Relaxed structures: GaN/Al0.8125Ga0.1875N on AlN(0001)

Each layer is strained to the substrate's lattice, and an alloy is one quasirandom cell.

A superlattice of the two layers (Al19Ga29N48), relaxed in r2SCAN:
96
Lattice="6.204 0 0 -3.102 5.3728 0 0 0 30.8179" pbc="T T T"
N 1.549 0.894 0.636
N 4.655 0.898 0.645
N -0.003 3.58 0.631
N 3.105 3.583 0.645
Ga 0.001 1.792 1.326
Ga 3.101 1.79 1.323
Ga -1.549 4.478 1.326
Ga 1.549 4.476 1.32
N 0.001 1.791 3.272
N 3.101 1.79 3.27
N -1.55 4.478 3.272
N 1.55 4.477 3.268
Ga 1.551 0.896 3.945
Ga 4.653 0.895 3.941
Ga 0 3.582 3.945
Ga 3.101 3.582 3.941
N 1.551 0.895 5.891
N 4.653 0.895 5.888
N 0 3.582 5.891
N 3.101 3.582 5.888
Ga -0.001 1.79 6.561
Ga 3.102 1.791 6.561
Ga -1.552 4.477 6.561
Ga 1.551 4.477 6.561
N -0.001 1.79 8.507
N 3.102 1.791 8.507
N -1.552 4.477 8.507
N 1.551 4.477 8.507
Ga 1.551 0.895 9.175
Ga 4.652 0.895 9.179
Ga 0 3.582 9.176
Ga 3.101 3.581 9.179
N 1.551 0.895 11.121
N 4.652 0.895 11.126
N 0 3.582 11.121
N 3.101 3.581 11.126
Ga 0.001 1.791 11.792
Ga 3.1 1.79 11.798
Ga -1.55 4.478 11.792
Ga 1.549 4.476 11.798
N 0.002 1.792 13.738
N 3.099 1.789 13.748
N -1.549 4.478 13.738
N 1.548 4.475 13.747
Ga 1.547 0.893 14.421
Ga 4.655 0.897 14.411
Ga -0.004 3.58 14.42
Ga 3.104 3.583 14.411
N 1.516 0.876 16.38
N 4.688 0.915 16.357
N -0.034 3.562 16.38
N 3.137 3.603 16.358
Al 0.002 1.792 16.998
Ga 3.102 1.791 17.004
Al -1.549 4.478 16.998
Ga 1.551 4.477 17.006
N 0 1.791 18.893
N -1.551 4.477 18.893
N 3.104 1.792 18.95
N 1.552 4.478 18.955
Al 1.547 0.893 19.513
Al 4.659 0.9 19.527
Al -0.005 3.579 19.518
Al 3.109 3.584 19.527
N 1.551 0.895 21.398
N 4.654 0.898 21.41
N -0.002 3.581 21.406
N 3.105 3.581 21.41
Al 0.002 1.789 22.009
Al 3.1 1.79 22.015
Al -1.552 4.48 22.009
Al 1.552 4.478 22.007
N 0.003 1.753 23.886
N 3.099 1.789 23.91
N -1.582 4.499 23.886
N 1.582 4.495 23.891
Al 1.549 0.894 24.52
Al 4.655 0.897 24.508
Ga -0.002 3.581 24.53
Al 3.105 3.583 24.508
N 1.518 0.876 26.413
N 4.688 0.916 26.391
N 3.138 3.602 26.391
N -0.033 3.563 26.475
Al 0.002 1.784 27.057
Ga 3.103 1.792 27.057
Al -1.556 4.483 27.057
Ga 1.56 4.482 27.067
N 0 1.787 28.95
N 3.103 1.792 29.006
N -1.555 4.479 28.95
N 1.555 4.479 29.011
Al 1.546 0.892 29.571
Al 4.659 0.899 29.584
Al -0.006 3.578 29.563
Al 3.109 3.585 29.584

A superlattice of the two layers (Al21Ga27N48), relaxed in r2SCAN:
96
Lattice="6.204 0 0 -3.102 5.3728 0 0 0 30.8179" pbc="T T T"
N 0.001 1.792 0.622
N 3.101 1.79 0.619
N -1.55 4.478 0.622
N 1.55 4.477 0.618
Ga 1.551 0.896 1.309
Ga 4.653 0.895 1.306
Ga 0.001 3.582 1.309
Ga 3.102 3.582 1.306
N 1.551 0.895 3.261
N 4.653 0.895 3.258
N 0 3.582 3.261
N 3.102 3.582 3.258
Ga 0 1.791 3.935
Ga 3.102 1.791 3.935
Ga -1.551 4.477 3.935
Ga 1.551 4.478 3.935
N 0 1.791 5.888
N 3.102 1.791 5.888
N -1.551 4.477 5.888
N 1.551 4.477 5.888
Ga 1.551 0.896 6.564
Ga 4.653 0.895 6.564
Ga 0 3.582 6.564
Ga 3.102 3.582 6.564
N 1.551 0.895 8.516
N 4.653 0.895 8.517
N 0 3.582 8.516
N 3.102 3.582 8.517
Ga 0 1.791 9.192
Ga 3.102 1.791 9.192
Ga -1.551 4.477 9.192
Ga 1.551 4.477 9.192
N 0 1.791 11.143
N 3.102 1.791 11.144
N -1.551 4.477 11.143
N 1.551 4.477 11.144
Ga 1.551 0.895 11.818
Ga 4.653 0.895 11.818
Ga 0 3.582 11.818
Ga 3.102 3.582 11.818
N 1.551 0.895 13.769
N 4.653 0.895 13.769
N 0 3.582 13.769
N 3.102 3.582 13.769
Ga 0 1.791 14.447
Ga 3.102 1.791 14.444
Ga -1.551 4.477 14.447
Ga 1.551 4.477 14.446
N -0.001 1.791 16.404
N 3.102 1.791 16.4
N -1.551 4.477 16.404
N 1.55 4.477 16.405
Al 1.552 0.896 16.993
Al 4.651 0.896 16.995
Al 0 3.582 16.998
Al 3.101 3.58 16.995
N 1.553 0.897 18.877
N 4.65 0.896 18.882
N 0 3.582 18.886
N 3.101 3.579 18.882
Al 0.001 1.788 19.482
Al 3.1 1.79 19.494
Al -1.553 4.48 19.482
Al 1.552 4.478 19.486
N 0.002 1.752 21.363
N 3.099 1.789 21.39
N -1.584 4.498 21.363
N 1.582 4.495 21.371
Al 1.548 0.894 21.997
Al 4.654 0.897 21.988
Ga -0.004 3.58 22.006
Al 3.104 3.582 21.988
N 1.517 0.876 23.893
N 4.688 0.916 23.872
N 3.137 3.602 23.872
N -0.033 3.563 23.954
Al 0.002 1.784 24.538
Ga 3.103 1.791 24.537
Al -1.556 4.482 24.538
Ga 1.559 4.482 24.548
N 0 1.787 26.434
N -1.554 4.479 26.434
N 3.103 1.791 26.489
N 1.554 4.479 26.496
Al 1.546 0.892 27.058
Al 4.659 0.9 27.07
Al -0.006 3.578 27.051
Al 3.109 3.585 27.07
N 1.549 0.894 28.947
N -0.003 3.58 28.943
N 4.656 0.898 28.954
N 3.105 3.583 28.954
Al 1.55 4.477 29.549
Al 0.001 1.792 29.555
Al 3.101 1.791 29.551
Al -1.55 4.478 29.555
